Relaxed structures from a DFT study of H2O adsorbed on a free monolayer of h-BN

They can include metastable forms and reference structures, such as a clean host or a free molecule. Learned potentials proposed many of the starting structures, and made any amorphous part.

A slab (B25H2N25O), relaxed in r2SCAN+rVV10 with the first atom held:
53
Lattice="12.5026 0 0 -6.2513 10.8276 0 0 0 17" pbc="T T F"
B 0 1.444 5.028
N 1.249 0.728 5.011
N 3.749 0.728 5.027
N 6.25 0.728 5.035
N 8.751 0.728 5.034
N 11.251 0.728 5.024
B 2.499 1.45 5.022
B 4.999 1.45 5.031
B 7.5 1.45 5.036
B 10.001 1.449 5.033
N 2.5 2.894 5.014
N 5 2.894 5.028
N 7.501 2.894 5.036
N 10.001 2.894 5.041
B -1.254 3.617 5.042
B 1.255 3.617 5.03
B 3.75 3.615 5.024
B 6.25 3.615 5.033
B 8.75 3.616 5.039
N -1.251 5.059 5.043
N 1.25 5.059 5.03
N 3.75 5.059 5.027
N 6.25 5.059 5.034
N 8.751 5.059 5.04
B -2.502 5.782 5.041
B 0 5.782 5.038
B 2.501 5.781 5.03
B 5 5.781 5.031
B 7.5 5.782 5.037
N -2.501 7.225 5.039
N -0.001 7.224 5.038
N 2.5 7.225 5.033
N 5 7.225 5.03
N 7.501 7.225 5.035
B -3.752 7.947 5.035
B -1.251 7.947 5.039
B 1.25 7.947 5.036
B 3.75 7.947 5.031
B 6.25 7.947 5.031
N -3.752 9.39 5.029
N -1.251 9.39 5.037
N 1.249 9.39 5.035
N 3.75 9.39 5.03
N 6.25 9.39 5.025
B -5.002 10.112 5.024
B -2.502 10.113 5.033
B -0.001 10.112 5.036
B 2.5 10.112 5.033
B 5 10.111 5.027
N 0 2.893 5.058
H 0.231 2.704 7.304
O 0.652 2.344 8.093
H 0.148 2.706 8.825

A slab (B25H2N25O), relaxed in r2SCAN+rVV10 with the first atom held:
53
Lattice="12.5026 0 0 -6.2513 10.8276 0 0 0 17" pbc="T T F"
B 0 1.444 5.028
N 1.248 0.721 5.028
N 3.748 0.721 5.021
N 6.249 0.721 5.01
N 8.749 0.721 4.994
N 11.249 0.721 5.047
B 2.499 1.443 5.024
B 4.999 1.443 5.016
B 7.499 1.443 5.006
B 9.993 1.445 5.014
N -0.003 2.886 5.026
N 2.498 2.886 5.024
N 4.998 2.886 5.016
N 7.499 2.886 5.008
N 9.999 2.887 5.007
B -1.254 3.609 5.018
B 1.248 3.609 5.024
B 3.749 3.608 5.02
B 6.249 3.608 5.014
B 8.748 3.608 5.01
N -1.253 5.052 5.019
N 1.248 5.052 5.021
N 3.748 5.052 5.019
N 6.249 5.052 5.016
N 8.749 5.052 5.014
B -2.504 5.774 5.018
B -0.003 5.774 5.021
B 2.498 5.774 5.019
B 4.999 5.773 5.017
B 7.499 5.773 5.016
N -2.503 7.217 5.019
N -0.003 7.217 5.019
N 2.498 7.217 5.016
N 4.998 7.217 5.016
N 7.499 7.217 5.019
B -3.754 7.939 5.02
B -1.253 7.939 5.02
B 1.248 7.94 5.017
B 3.748 7.939 5.015
B 6.248 7.938 5.019
N -3.754 9.383 5.022
N -1.253 9.383 5.018
N 1.248 9.383 5.012
N 3.748 9.383 5.008
N 6.249 9.383 5.021
B -5.003 10.104 5.024
B -2.503 10.104 5.021
B -0.002 10.105 5.015
B 2.498 10.105 5.01
B 4.997 10.1 5.022
H 10.981 0.726 7.296
O 10.415 0.655 8.073
H 10.947 0.996 8.796

A slab (B25H2N25O), relaxed in r2SCAN+rVV10 with the first atom held:
53
Lattice="12.5026 0 0 -6.2513 10.8276 0 0 0 17" pbc="T T F"
B 0 1.444 5.028
N 3.756 0.718 5.032
N 6.256 0.718 5.032
N 8.756 0.718 5.029
N 11.257 0.718 5.024
B 2.509 1.444 5.032
B 5.007 1.441 5.031
B 7.506 1.44 5.031
B 10.006 1.441 5.026
N 0.004 2.884 5.01
N 2.505 2.884 5.018
N 5.006 2.884 5.029
N 7.506 2.884 5.03
N 10.007 2.884 5.023
B -1.246 3.606 5.021
B 1.254 3.605 5.023
B 3.755 3.606 5.026
B 6.256 3.605 5.031
B 8.757 3.605 5.029
N -1.246 5.049 5.025
N 1.255 5.049 5.026
N 3.755 5.049 5.028
N 6.256 5.049 5.032
N 8.756 5.049 5.03
B -2.496 5.77 5.031
B 0.005 5.77 5.029
B 2.505 5.77 5.03
B 5.005 5.77 5.032
B 7.506 5.77 5.033
N -2.496 7.215 5.034
N 0.005 7.215 5.033
N 2.505 7.215 5.033
N 5.006 7.215 5.035
N 7.506 7.215 5.036
B -3.746 7.935 5.037
B -1.245 7.936 5.034
B 1.255 7.936 5.034
B 3.755 7.936 5.034
B 6.255 7.935 5.036
N -3.746 9.38 5.04
N -1.246 9.38 5.035
N 1.255 9.38 5.034
N 3.755 9.38 5.034
N 6.256 9.38 5.038
B -4.997 10.099 5.04
B -2.495 10.102 5.036
B 0.005 10.102 5.034
B 2.505 10.102 5.032
B 5.004 10.103 5.032
N 1.255 0.718 5.059
H 1.175 0.969 7.304
O 1.023 1.507 8.089
H 1.069 0.89 8.823

A slab (B25H2N25O), relaxed in r2SCAN+rVV10 with the first atom held:
53
Lattice="12.5026 0 0 -6.2513 10.8276 0 0 0 17" pbc="T T F"
B 0 1.444 5.028
N 1.251 0.721 5.029
N 3.751 0.721 5.033
N 6.252 0.721 5.033
N 8.752 0.721 5.031
N 11.253 0.721 5.029
B 2.502 1.444 5.03
B 5.002 1.444 5.032
B 7.502 1.443 5.032
B 10.002 1.444 5.03
N 0 2.887 5.027
N 2.501 2.887 5.028
N 5.002 2.887 5.029
N 7.502 2.887 5.031
N 10.003 2.887 5.03
B -1.25 3.608 5.029
B 1.251 3.609 5.027
B 3.752 3.609 5.027
B 6.252 3.608 5.028
B 8.752 3.608 5.03
N -1.25 5.052 5.029
N 1.251 5.052 5.025
N 3.751 5.052 5.02
N 6.252 5.052 5.022
N 8.752 5.052 5.029
B -2.5 5.773 5.029
B 0.001 5.774 5.028
B 2.501 5.774 5.023
B 5.001 5.774 5.018
B 7.501 5.772 5.024
N -2.5 7.218 5.03
N 0.001 7.218 5.03
N 2.501 7.218 5.021
N 5.001 7.217 5.003
N 7.502 7.217 5.023
B -3.75 7.939 5.027
B -1.249 7.939 5.032
B 1.251 7.939 5.028
B 3.752 7.939 5.019
B 6.25 7.934 5.025
N -3.75 9.383 5.035
N -1.25 9.383 5.034
N 1.251 9.383 5.029
N 3.751 9.383 5.025
N 6.252 9.383 5.05
B -4.999 10.107 5.033
B -2.499 10.106 5.035
B 0.001 10.105 5.033
B 2.501 10.105 5.03
B 4.998 10.106 5.032
H 6.346 8.998 7.403
H 7.203 7.961 8.104
O 6.331 8.364 8.127
